Relaxed structures from a DFT study of an N vacancy near the interface of Si3N4 on the polar faces of Al0.25Ga0.75N

They can include metastable forms and reference structures, such as a clean host or a free molecule. Learned potentials proposed many of the starting structures, and made any amorphous part.

A periodic cell (Al20Ga55H21N145Si50, charge -1), relaxed in r2SCAN:
291
Lattice="11.4786 0 0 -0.4415 11.4701 0 -0.3003 -0.2072 23.7841" pbc="T T T"
H 7.337 10.287 0.031
N -0.053 6.608 0.386
N 10.2 1.197 0.481
N 9.161 4.403 0.667
N 6.991 1.976 0.78
N 3.825 2.724 0.825
N 0.746 3.521 0.822
N 6.071 5.026 0.75
N 2.119 8.9 0.817
N 10.571 9.685 0.841
N 4.302 11.07 0.783
N 8.298 7.376 0.929
N 5.247 8.058 0.893
N 1.636 0.41 0.98
N 7.482 10.416 1.021
Ga 8.742 2.501 1.257
Al 9.264 10.966 1.343
Ga 6.543 0.268 1.428
Al 0.405 1.677 1.377
Ga 5.692 3.184 1.409
Ga 10.954 4.898 1.387
N 3.008 5.898 1.441
Ga 10.151 7.855 1.361
Ga 3.364 0.884 1.46
Ga 2.542 4.047 1.477
Ga 7.839 5.577 1.452
Al 4.807 6.304 1.45
Ga 1.472 7.146 1.531
Ga 3.873 9.31 1.51
Al 0.856 10.168 1.45
Ga 6.988 8.631 1.58
N 0.384 1.764 3.291
N 8.814 2.525 3.256
N 11.009 4.845 3.302
N 10.086 7.863 3.319
N 9.248 10.951 3.254
N 6.549 0.204 3.375
N 3.518 0.939 3.398
N 5.688 3.311 3.36
N 2.617 3.994 3.423
N 7.862 5.54 3.37
Al 3.107 5.827 3.433
N 4.944 6.32 3.353
N 3.915 9.307 3.434
N 0.909 10.039 3.368
N 6.941 8.615 3.483
Ga 0.175 6.673 3.83
Ga 1.704 0.438 3.944
Ga 7.029 2.01 3.939
Ga 10.123 1.256 3.959
Ga 3.94 2.731 4.022
Ga 0.839 3.54 4.002
Ga 9.256 4.308 3.959
Al 6.139 5.04 3.993
Ga 8.351 7.345 4
Ga 10.569 9.642 3.953
Ga 7.474 10.429 3.988
Ga 4.37 11.13 4.049
Al 5.212 8.052 4.058
Al 2.208 8.846 4.151
N 2.107 6.971 4.442
N 1.702 0.531 5.912
N 10.133 1.261 5.913
N 7.027 1.954 5.91
N 0.863 3.638 5.95
N 9.28 4.311 5.91
N 6.136 5.025 5.872
N -0.105 6.604 5.934
N 8.31 7.372 5.934
N 5.127 8.069 5.935
N 10.538 9.689 5.905
N 7.423 10.448 5.94
N 3.942 2.74 5.954
N 2.163 9.049 6.031
N 4.402 11.14 6.003
Al 1.661 7.215 6.296
Al 6.57 0.221 6.544
Ga 8.791 2.522 6.52
Ga 5.709 3.25 6.545
Ga 2.727 4.186 6.549
Al 11.012 4.865 6.513
Ga 7.888 5.566 6.507
Ga 4.651 6.18 6.539
Ga 10.097 7.896 6.526
Ga 6.94 8.62 6.516
Ga 3.473 0.974 6.582
Ga 0.427 1.823 6.572
Al 3.906 9.391 6.58
Ga 0.806 10.246 6.605
Ga 9.216 10.941 6.55
N 1.755 7.104 8.282
N 11.007 4.806 8.422
N 7.843 5.562 8.446
N 6.551 0.229 8.451
N 3.437 1.011 8.55
N 0.434 1.725 8.547
N 8.774 2.518 8.466
N 5.653 3.288 8.508
N 2.633 4.009 8.528
N 4.848 6.317 8.516
N 10.111 7.939 8.484
N 6.952 8.635 8.462
N 3.951 9.348 8.46
N 9.217 10.937 8.505
N 0.841 10.23 8.574
Ga 9.221 4.329 9.028
Ga -0.009 6.628 8.977
Ga 8.329 7.371 9.015
Al 5.237 8.089 9.039
Ga 10.105 1.254 9.113
Ga 7.002 2.008 9.101
Al 3.918 2.767 9.119
Ga 0.86 3.542 9.131
Al 6.124 5.039 9.06
Ga 3.026 5.835 9.075
Ga 2.159 8.862 9.073
Ga 7.438 10.416 9.084
Ga 4.324 11.151 9.084
Al 1.732 0.482 9.198
Ga 10.559 9.711 9.201
N -0.003 6.661 10.923
N 8.352 7.391 10.928
N 5.222 8.095 10.929
N 3.921 2.774 11.023
N 9.205 4.323 10.956
N 6.142 5.007 10.955
N 2.967 5.86 11.036
N 7.443 10.417 11.05
N 4.271 11.062 11.025
N 1.708 0.48 11.133
N 10.082 1.306 11.062
N 7.054 1.985 11.076
N 0.825 3.51 11.143
N 2.183 8.815 11.065
N 10.564 9.77 11.224
Ga 10.979 4.888 11.508
Ga 4.789 6.278 11.547
Ga 6.48 0.17 11.592
Al 8.799 2.589 11.578
Ga 5.69 3.241 11.64
Ga 7.872 5.63 11.579
Ga 10.11 7.91 11.59
Ga 6.991 8.604 11.564
Al 3.931 9.272 11.595
Ga 3.502 0.986 11.722
Al 0.358 1.728 11.668
Al 1.674 7.085 11.665
Ga 2.609 4.076 11.773
Ga 9.139 11.036 11.758
Ga 0.952 10.126 11.857
H 0.217 1.526 13.244
H 3.84 1.165 13.321
N 6.092 -0.017 13.417
N 8.943 2.95 13.387
N 10.794 5.21 13.442
N 8.075 5.776 13.498
N 5.003 6.112 13.451
N 1.392 7.157 13.541
N 9.992 7.823 13.488
N 6.979 8.286 13.452
N 4.054 8.694 13.553
N 5.577 3.152 13.726
N 2.952 4.276 13.654
N 9.014 0.004 13.806
N 1.578 9.837 13.813
H -0.013 4.542 13.853
Si 9.15 4.572 13.926
H 4.261 9.631 13.941
H 6.546 3.393 13.964
Si 8.395 7.42 13.998
Si 5.486 7.621 14.035
Si -0.216 6.846 14.105
Si 4.554 4.657 14.204
H 0.434 2.65 14.278
Si 2.382 8.346 14.308
Si 5.559 1.328 14.41
H 9.314 10.978 14.354
Si 6.949 11.189 14.485
Si 8.82 1.726 14.562
N 0.544 3.385 14.992
N 7.235 1.388 15.129
Si 2.166 3.893 15.108
Si 0.886 10.6 15.103
N 1.511 0.802 15.371
N 10.66 10.642 15.529
N 9.2 4.324 15.595
N 3.358 2.728 15.7
N 5.682 7.653 15.749
N 8.46 7.86 15.708
N 4.641 0.448 15.761
N 10.08 1.833 15.768
N 6.582 10.178 15.786
N 4.702 4.828 15.94
N -0.39 6.79 15.858
Si 10.61 3.453 16.014
N 2.799 8.042 16
Si -0.115 0.804 16.13
Si 3.012 1.167 16.134
H 9.051 5.119 16.201
N 1.943 5.247 16.238
Si 7.028 8.588 16.285
Si 9.799 7.58 16.74
Si 4.363 7.923 16.739
N 1.275 10.019 16.745
Si 4.529 3.334 16.827
Si 5.256 10.859 16.769
H 6.405 2.048 16.908
Si 3.435 5.384 17.046
Si 0.489 5.745 16.99
Si -0.376 10.194 17.148
Si 2.5 9.16 17.443
N 4.236 9.568 17.382
N 11.066 4.2 17.457
N 5.684 2.354 17.57
H 6.808 6.022 17.651
N 2.589 1.334 17.784
N 10.29 8.911 17.787
N -0.157 0.31 17.858
N 9.389 6.424 17.928
N 4.048 6.693 17.942
N 6.841 0.116 18.027
N 3.481 3.991 18.044
N 7.07 8.765 17.999
H 2.027 0.6 18.186
N 0.592 6.74 18.422
H 8.738 2.127 18.49
Si 7.913 5.978 18.622
Si 7.357 10.355 18.732
Si 2.66 2.716 18.782
Si 10.05 3.877 18.893
Si 5.901 1.269 19.001
N 9.631 2.197 18.973
N 8.341 4.417 19.182
Si 10.556 6.506 19.215
N 2.096 8.839 19.177
Si 10.349 0.676 19.275
N 8.963 10.665 19.356
Si 10.091 9.287 19.489
Si 6.48 8.12 19.556
Si 4.262 6.27 19.663
N 4.964 -0.071 19.804
N 1.282 3.007 19.806
Si 1.592 7.254 19.768
N 10.927 4.967 19.911
N 3.792 2.291 19.979
N 5.407 4.893 20.005
N 2.555 5.846 20.106
N 7.465 6.845 20.068
N 4.875 7.918 20.116
N 6.38 2.47 20.22
N 9.865 7.763 20.154
N 6.623 9.746 20.167
Si 7.093 4.037 20.28
N 2.128 0.304 20.358
Si 1.119 4.635 20.445
N -0.042 9.874 20.444
Si 1.705 10.049 20.428
Si 3.76 0.728 20.65
Si 4.875 3.363 20.603
Si 4.765 9.73 20.654
Si 1.113 1.581 20.901
N 10.974 0.921 20.994
H -0.402 10.686 20.963
Si 8.655 7.344 21.297
H 0.147 8.212 21.33
N 0.677 7.341 21.355
N 3.123 9.868 21.523
Si 7.24 10.073 21.772
N 8.36 0.259 22.028
N 7.321 4.295 22.023
N 9.495 5.98 22.123
N 0.774 4.811 22.155
N 8.169 8.712 22.162
N 4.061 0.929 22.329
N 4.479 3.646 22.259
N 5.512 10.134 22.257
H 7.564 0.794 22.399
Si 9.799 1.239 22.388
N 1.655 2.28 22.386
N 10.095 3.021 22.372
H 5.451 6.122 22.378
Si -0.216 6.212 22.422
Si 8.932 4.386 22.677
Si 5.756 4.734 22.786
Si 4.035 10.813 22.819
Si 3.408 2.397 22.892
Si 0.356 3.34 22.883
H 1.901 8.636 23.583
H 10.249 9.461 23.601
H 7.944 7.339 23.703
H 4.999 7.948 23.661

A periodic cell (Al20Ga55H21N145Si50, charge +3), relaxed in HSE06:
291
Lattice="11.4786 0 0 -0.4415 11.4701 0 -0.3003 -0.2072 23.7841" pbc="T T T"
H 7.272 10.352 0.01
N 10.191 1.209 0.469
N 0.019 6.636 0.511
N 9.176 4.409 0.666
N 6.099 5.029 0.728
N 6.989 1.992 0.805
N 3.835 2.717 0.806
N 0.734 3.524 0.817
N 2.126 8.934 0.805
N 10.559 9.691 0.812
N 4.306 11.087 0.763
N 8.294 7.38 0.905
N 5.245 8.075 0.861
N 1.634 0.434 0.976
N 7.464 10.438 0.997
Ga 8.747 2.499 1.214
Al 0.383 1.681 1.338
N 3.083 5.82 1.26
Ga 1.708 7.13 1.286
Ga 10.119 7.874 1.303
Al 9.244 10.983 1.291
Ga 6.532 0.287 1.404
Ga 3.371 0.892 1.409
Ga 5.688 3.202 1.366
Ga 2.535 3.994 1.398
Ga 10.94 4.88 1.37
Ga 7.845 5.575 1.413
Al 4.855 6.304 1.359
Al 0.824 10.209 1.404
Ga 6.993 8.654 1.517
Ga 3.904 9.351 1.473
N 8.788 2.523 3.242
Al 3.054 5.848 3.195
N 9.225 10.945 3.221
N 0.35 1.773 3.267
N 5.654 3.335 3.344
N 10.969 4.857 3.298
N 4.866 6.352 3.326
N 10.095 7.85 3.28
N 0.855 10.084 3.321
N 6.523 0.215 3.362
N 3.495 0.964 3.373
N 2.572 4.05 3.401
N 7.829 5.55 3.35
N 1.714 7.143 3.358
N 6.943 8.626 3.436
N 3.891 9.323 3.409
Ga 1.683 0.462 3.874
Ga 10.087 1.248 3.916
Ga 6.997 2.022 3.901
Ga 0.796 3.532 3.933
Ga 9.203 4.286 3.923
Al 6.093 5.06 3.935
Ga 8.321 7.349 3.942
Ga 10.537 9.658 3.907
Ga 7.452 10.449 3.939
Ga 3.91 2.76 3.957
Ga -0.045 6.618 3.956
Al 5.215 8.09 3.976
Al 2.135 8.872 3.97
Ga 4.348 11.151 4.011
N 6.117 5.032 5.839
N 1.693 0.492 5.873
N 10.078 1.228 5.877
N 6.979 1.967 5.888
N 3.912 2.736 5.915
N 0.767 3.553 5.908
N 9.272 4.294 5.884
N -0.059 6.569 5.925
N 8.305 7.36 5.893
N 5.176 8.127 5.873
N 2.152 8.885 5.887
N 10.527 9.658 5.872
N 7.419 10.47 5.901
N 4.375 11.111 5.971
Al 6.548 0.222 6.529
Ga 8.751 2.496 6.512
Al 10.978 4.806 6.54
Ga 7.937 5.542 6.495
Ga 10.038 7.907 6.535
Ga 7.004 8.695 6.505
Al 3.89 9.37 6.54
Ga 9.197 10.926 6.546
Ga 3.47 0.903 6.566
Ga 0.33 1.702 6.561
Ga 5.682 3.245 6.555
Al 1.397 7.41 6.633
Ga 0.791 10.223 6.553
Ga 2.47 3.638 6.673
Ga 5.179 6.428 6.652
N 6.535 0.214 8.429
N 8.755 2.499 8.447
N 10.991 4.786 8.421
N 7.82 5.549 8.421
N 1.721 7.094 8.384
N 6.937 8.623 8.437
N 3.918 9.325 8.415
N 3.422 1 8.517
N 0.413 1.702 8.518
N 5.629 3.281 8.495
N 2.607 3.989 8.506
N 4.835 6.314 8.488
N 10.103 7.908 8.466
N 0.842 10.187 8.513
N 9.208 10.91 8.488
Ga 9.192 4.298 9.049
Ga 8.305 7.356 9.036
Ga 10.076 1.228 9.128
Ga 6.988 1.988 9.113
Al 6.128 5 9.102
Ga 3.016 5.811 9.102
Ga -0.078 6.584 9.071
Al 5.223 8.123 9.079
Ga 7.426 10.414 9.106
Ga 4.319 11.136 9.089
Al 1.713 0.453 9.186
Al 3.925 2.731 9.155
Ga 0.801 3.503 9.191
Ga 2.164 8.89 9.161
Ga 10.55 9.698 9.219
N 8.341 7.375 10.928
N 5.208 8.082 10.935
N 3.907 2.755 11.024
N 9.195 4.31 10.956
N 6.129 4.991 10.966
N 2.965 5.833 11.022
N -0.018 6.634 10.963
N 4.264 11.042 11.012
N 1.68 0.442 11.087
N 10.065 1.29 11.056
N 7.038 1.978 11.066
N 0.816 3.488 11.147
N 2.18 8.801 11.09
N 7.429 10.407 11.053
N 10.554 9.751 11.215
Ga 6.465 0.166 11.615
Al 8.787 2.575 11.598
Ga 10.96 4.858 11.568
Ga 7.864 5.617 11.614
Ga 4.784 6.265 11.586
Ga 10.094 7.899 11.628
Ga 6.987 8.594 11.591
Al 3.929 9.266 11.646
Ga 3.464 0.951 11.736
Al 0.348 1.689 11.673
Ga 5.674 3.216 11.677
Al 1.669 7.065 11.698
Ga 2.607 4.047 11.812
Ga 9.125 11.026 11.794
Ga 0.937 10.111 11.903
H 0.231 1.471 13.241
H 3.646 1.094 13.303
N 6.1 0.03 13.438
N 8.947 2.942 13.393
N 10.797 5.192 13.472
N 8.079 5.761 13.511
N 5.008 6.099 13.465
N 9.989 7.805 13.505
N 6.979 8.266 13.46
N 1.391 7.15 13.553
N 4.058 8.686 13.567
N 5.58 3.133 13.746
N 2.954 4.279 13.666
N 9.031 -0.006 13.809
N 1.571 9.825 13.814
H -0.019 4.526 13.905
H 6.549 3.392 13.967
Si 9.152 4.559 13.956
Si 8.395 7.405 14.028
H 4.261 9.612 13.975
Si -0.215 6.835 14.133
Si 5.489 7.608 14.06
Si 4.553 4.648 14.236
H 0.459 2.638 14.326
Si 2.381 8.339 14.33
H 9.329 10.976 14.371
Si 5.634 1.351 14.491
Si 6.965 11.186 14.5
Si 8.855 1.723 14.582
N 0.558 3.39 15.012
Si 2.178 3.902 15.138
Si 0.902 10.604 15.114
N 7.281 1.382 15.166
N 1.535 0.805 15.379
N 10.678 10.65 15.53
N 9.206 4.306 15.616
N 3.38 2.744 15.71
N 8.464 7.85 15.723
N 4.67 0.475 15.777
N 10.114 1.835 15.772
N 5.69 7.649 15.763
N 6.589 10.172 15.79
N -0.385 6.785 15.874
Si 10.626 3.455 16.041
N 4.707 4.837 15.958
N 2.809 8.044 16.011
Si -0.086 0.804 16.142
Si 3.031 1.182 16.147
H 9.035 5.09 16.23
N 1.949 5.253 16.257
Si 7.035 8.585 16.3
N 1.286 10.019 16.745
Si 9.807 7.579 16.757
Si 4.373 7.93 16.755
Si 5.273 10.862 16.784
H 6.426 2.064 16.94
Si 4.538 3.345 16.854
Si 0.494 5.747 17.013
Si 3.44 5.395 17.063
Si -0.365 10.193 17.15
Si 2.51 9.165 17.449
N 4.243 9.576 17.381
N 11.076 4.213 17.479
N 5.693 2.36 17.589
H 6.81 6.048 17.698
N 2.593 1.357 17.79
N 10.303 8.91 17.794
N -0.14 0.308 17.862
N 9.404 6.427 17.947
N 6.85 0.116 18.033
N 4.051 6.704 17.958
N 7.082 8.765 18.011
N 3.498 4.008 18.069
H 2.026 0.623 18.186
N 0.606 6.743 18.445
H 8.759 2.144 18.508
Si 7.932 5.992 18.65
Si 7.372 10.356 18.733
Si 2.668 2.732 18.794
Si 10.069 3.889 18.914
Si 5.915 1.271 19.008
N 9.654 2.207 18.983
N 8.361 4.428 19.198
Si 10.569 6.514 19.229
N 2.112 8.847 19.186
Si 10.363 0.68 19.267
N 8.979 10.668 19.358
Si 10.111 9.296 19.49
Si 6.499 8.121 19.567
Si 4.273 6.282 19.672
N 4.984 -0.068 19.813
N 1.295 3.031 19.825
Si 1.608 7.267 19.781
N 10.935 4.982 19.947
N 3.796 2.3 19.993
N 5.428 4.909 20.039
N 2.566 5.862 20.135
N 7.495 6.858 20.103
N 4.894 7.925 20.126
N 6.391 2.479 20.227
N 9.898 7.773 20.176
N 6.64 9.749 20.173
Si 7.106 4.045 20.276
N 2.139 0.315 20.358
N -0.025 9.884 20.45
Si 1.717 10.06 20.422
Si 1.137 4.662 20.458
Si 3.771 0.731 20.641
Si 4.891 3.367 20.598
Si 4.785 9.733 20.647
Si 1.129 1.595 20.893
N 10.99 0.933 20.996
H -0.383 10.696 20.963
Si 8.684 7.376 21.311
H 0.157 8.23 21.349
N 0.699 7.367 21.404
N 3.14 9.881 21.525
Si 7.265 10.081 21.764
N 8.374 0.269 22.016
N 7.35 4.314 22.021
N 0.789 4.834 22.191
N 9.536 6.025 22.209
N 8.196 8.731 22.194
H 7.56 0.834 22.274
N 4.07 0.937 22.325
Si 9.809 1.25 22.343
N 4.501 3.652 22.261
N 5.535 10.138 22.262
N 1.661 2.292 22.393
N 10.105 3.033 22.374
H 5.459 6.15 22.39
Si -0.185 6.235 22.445
Si 8.957 4.403 22.665
Si 5.775 4.749 22.741
Si 4.054 10.825 22.784
Si 3.42 2.407 22.855
Si 0.355 3.344 22.863
H 4.998 7.98 23.629
H 1.898 8.752 23.568
H 10.207 9.465 23.573
H 7.942 7.352 23.678

A periodic cell (Al20Ga55H21N145Si50, charge +2, net moment 1 μB), relaxed in HSE06:
291
Lattice="11.4786 0 0 -0.4415 11.4701 0 -0.3003 -0.2072 23.7841" pbc="T T T"
H 7.284 10.343 0.013
N 10.193 1.207 0.472
N 0.022 6.635 0.513
N 9.176 4.409 0.668
N 6.099 5.028 0.732
N 6.991 1.989 0.8
N 3.837 2.715 0.807
N 0.736 3.522 0.819
N 2.127 8.931 0.81
N 10.56 9.689 0.82
N 4.306 11.085 0.764
N 8.296 7.378 0.91
N 5.247 8.071 0.866
N 1.634 0.431 0.966
N 7.467 10.434 1.001
Ga 8.746 2.498 1.228
Al 0.387 1.677 1.348
N 3.084 5.817 1.278
Ga 1.711 7.126 1.308
Ga 10.121 7.872 1.318
Al 9.246 10.98 1.306
Ga 6.535 0.284 1.413
Ga 3.369 0.891 1.42
Ga 5.69 3.198 1.377
Ga 2.538 3.994 1.413
Ga 10.941 4.876 1.38
Ga 7.845 5.575 1.425
Al 4.852 6.302 1.379
Al 0.828 10.208 1.414
Ga 6.993 8.65 1.531
Ga 3.905 9.348 1.482
N 8.791 2.521 3.247
Al 3.056 5.843 3.24
N 9.226 10.943 3.229
N 0.354 1.769 3.271
N 5.657 3.332 3.345
N 10.969 4.854 3.301
N 4.872 6.352 3.329
N 10.098 7.847 3.286
N 0.859 10.084 3.325
N 6.524 0.212 3.366
N 3.496 0.963 3.376
N 2.571 4.038 3.396
N 7.829 5.549 3.356
N 1.711 7.144 3.356
N 6.944 8.623 3.444
N 3.894 9.322 3.411
Ga 1.685 0.459 3.897
Ga 10.092 1.248 3.932
Ga 6.999 2.019 3.913
Ga 9.202 4.288 3.938
Ga 10.541 9.656 3.92
Ga 3.911 2.759 3.974
Ga 0.798 3.53 3.953
Al 6.093 5.059 3.953
Ga -0.042 6.613 3.974
Ga 8.324 7.347 3.96
Al 5.215 8.088 3.996
Al 2.138 8.868 3.984
Ga 7.453 10.445 3.957
Ga 4.347 11.151 4.023
N 6.101 5.04 5.847
N 1.694 0.475 5.882
N 10.092 1.232 5.887
N 6.984 1.964 5.892
N 3.903 2.75 5.922
N 0.781 3.56 5.916
N 9.259 4.302 5.893
N -0.036 6.564 5.933
N 8.323 7.36 5.902
N 5.173 8.116 5.883
N 2.159 8.863 5.894
N 10.531 9.656 5.877
N 7.417 10.458 5.913
N 4.368 11.122 5.978
Al 6.547 0.217 6.532
Ga 8.757 2.499 6.515
Ga 5.678 3.251 6.547
Al 10.978 4.805 6.537
Ga 7.897 5.555 6.501
Ga 10.076 7.895 6.54
Ga 6.986 8.661 6.509
Al 3.892 9.369 6.537
Ga 9.202 10.923 6.547
Ga 3.457 0.938 6.571
Ga 0.365 1.723 6.565
Ga 2.534 3.874 6.608
Ga 4.926 6.353 6.585
Al 1.558 7.256 6.58
Ga 0.806 10.185 6.556
N 6.535 0.215 8.432
N 10.99 4.789 8.422
N 7.822 5.551 8.428
N 1.72 7.098 8.397
N 6.939 8.624 8.444
N 3.918 9.327 8.415
N 3.422 1 8.523
N 0.414 1.702 8.524
N 8.755 2.501 8.451
N 5.629 3.283 8.492
N 2.607 3.999 8.506
N 4.827 6.314 8.49
N 10.102 7.909 8.472
N 0.843 10.191 8.518
N 9.209 10.912 8.492
Ga 9.193 4.304 9.043
Ga 8.306 7.357 9.031
Ga 10.08 1.231 9.121
Ga 6.984 1.993 9.105
Al 3.913 2.742 9.135
Al 6.118 5.015 9.081
Ga 3.017 5.813 9.109
Ga -0.066 6.594 9.058
Al 5.223 8.108 9.058
Ga 2.158 8.881 9.146
Ga 7.426 10.411 9.098
Ga 4.315 11.135 9.081
Al 1.714 0.455 9.181
Ga 0.818 3.508 9.168
Ga 10.553 9.697 9.211
N 8.34 7.377 10.928
N 5.208 8.082 10.928
N 3.904 2.759 11.016
N 9.194 4.311 10.956
N 6.127 4.994 10.957
N 2.963 5.837 11.036
N -0.02 6.637 10.961
N 4.264 11.043 11.01
N 1.682 0.446 11.09
N 10.065 1.292 11.055
N 7.037 1.979 11.064
N 0.816 3.492 11.14
N 2.178 8.804 11.088
N 7.429 10.408 11.051
N 10.554 9.752 11.214
Ga 6.465 0.166 11.607
Al 8.785 2.576 11.59
Ga 10.962 4.86 11.553
Ga 7.861 5.617 11.602
Ga 4.782 6.267 11.577
Ga 10.093 7.9 11.62
Ga 6.984 8.594 11.582
Al 3.928 9.265 11.629
Ga 3.468 0.957 11.725
Al 0.348 1.697 11.664
Ga 5.671 3.221 11.658
Al 1.667 7.068 11.692
Ga 2.604 4.051 11.802
Ga 9.126 11.027 11.779
Ga 0.938 10.114 11.89
H 0.231 1.486 13.236
H 3.67 1.103 13.297
N 6.099 0.026 13.433
N 8.944 2.943 13.39
N 10.796 5.194 13.466
N 8.077 5.762 13.506
N 5.009 6.099 13.463
N 9.988 7.807 13.503
N 6.977 8.269 13.458
N 1.389 7.152 13.553
N 4.056 8.685 13.563
N 5.577 3.134 13.741
N 2.952 4.276 13.665
N 9.026 -0.002 13.808
N 1.571 9.828 13.815
H -0.02 4.528 13.895
Si 9.151 4.56 13.946
H 6.547 3.391 13.958
Si 8.393 7.405 14.02
H 4.261 9.614 13.964
Si -0.217 6.835 14.126
Si 5.487 7.608 14.053
Si 4.552 4.648 14.228
H 0.454 2.642 14.318
Si 2.38 8.341 14.324
H 9.324 10.978 14.366
Si 5.625 1.351 14.476
Si 6.961 11.188 14.495
Si 8.85 1.724 14.577
N 0.557 3.389 15.012
Si 2.176 3.902 15.133
Si 0.9 10.604 15.113
N 7.274 1.383 15.162
N 1.532 0.805 15.381
N 10.676 10.651 15.531
N 9.206 4.311 15.61
N 3.376 2.743 15.711
N 8.462 7.85 15.72
N 4.667 0.475 15.775
N 10.108 1.836 15.772
N 5.688 7.65 15.76
N 6.588 10.174 15.789
N -0.387 6.786 15.872
Si 10.622 3.456 16.035
N 4.704 4.835 15.955
N 2.807 8.045 16.01
Si -0.09 0.806 16.139
Si 3.029 1.181 16.146
H 9.043 5.1 16.22
N 1.947 5.252 16.256
Si 7.033 8.586 16.295
N 1.284 10.021 16.747
Si 4.536 3.344 16.849
Si 9.805 7.58 16.753
Si 4.372 7.93 16.751
Si 5.271 10.863 16.779
H 6.42 2.059 16.933
Si 0.492 5.748 17.009
Si 3.439 5.395 17.059
Si -0.366 10.195 17.149
Si 2.51 9.164 17.447
N 4.242 9.576 17.38
N 11.073 4.213 17.476
N 5.691 2.359 17.585
H 6.81 6.047 17.696
N 2.593 1.356 17.79
N 10.301 8.911 17.791
N -0.142 0.309 17.861
N 9.403 6.428 17.945
N 6.849 0.117 18.032
N 4.05 6.704 17.955
N 7.081 8.766 18.008
N 3.498 4.008 18.068
H 2.024 0.624 18.186
N 0.605 6.743 18.444
H 8.76 2.143 18.501
Si 7.931 5.991 18.648
Si 7.37 10.357 18.731
Si 2.669 2.732 18.793
Si 10.068 3.889 18.911
Si 5.914 1.273 19.006
N 9.652 2.208 18.982
N 8.36 4.428 19.198
Si 10.568 6.514 19.227
N 2.111 8.846 19.185
Si 10.363 0.68 19.27
N 8.977 10.669 19.357
Si 10.11 9.296 19.488
Si 6.5 8.122 19.565
Si 4.273 6.282 19.669
N 4.983 -0.067 19.811
N 1.295 3.031 19.823
Si 1.606 7.266 19.781
N 10.934 4.981 19.944
N 3.797 2.3 19.992
N 5.427 4.909 20.035
N 2.565 5.862 20.133
N 7.495 6.858 20.1
N 4.894 7.925 20.124
N 6.39 2.481 20.224
N 9.897 7.773 20.174
N 6.639 9.75 20.171
Si 7.105 4.047 20.278
N 2.139 0.315 20.358
N -0.025 9.885 20.445
Si 1.717 10.06 20.421
Si 1.134 4.661 20.459
Si 3.771 0.732 20.642
Si 4.89 3.369 20.599
Si 4.785 9.735 20.647
Si 1.128 1.596 20.895
N 10.989 0.933 20.997
H -0.383 10.696 20.961
Si 8.685 7.374 21.311
H 0.155 8.228 21.349
N 0.698 7.365 21.402
N 3.14 9.883 21.522
Si 7.264 10.082 21.764
N 8.374 0.269 22.019
N 7.351 4.313 22.021
N 0.787 4.833 22.19
N 9.537 6.024 22.207
N 8.196 8.732 22.188
H 7.564 0.826 22.305
N 4.072 0.937 22.324
N 4.501 3.652 22.261
N 5.534 10.139 22.259
Si 9.81 1.249 22.355
N 1.663 2.293 22.391
N 10.106 3.032 22.375
H 5.467 6.146 22.388
Si -0.183 6.236 22.455
Si 8.957 4.402 22.671
Si 5.777 4.746 22.751
Si 4.054 10.825 22.789
Si 3.422 2.406 22.861
Si 0.357 3.344 22.869
H 4.999 7.972 23.635
H 1.897 8.746 23.573
H 10.209 9.464 23.581
H 7.944 7.347 23.683
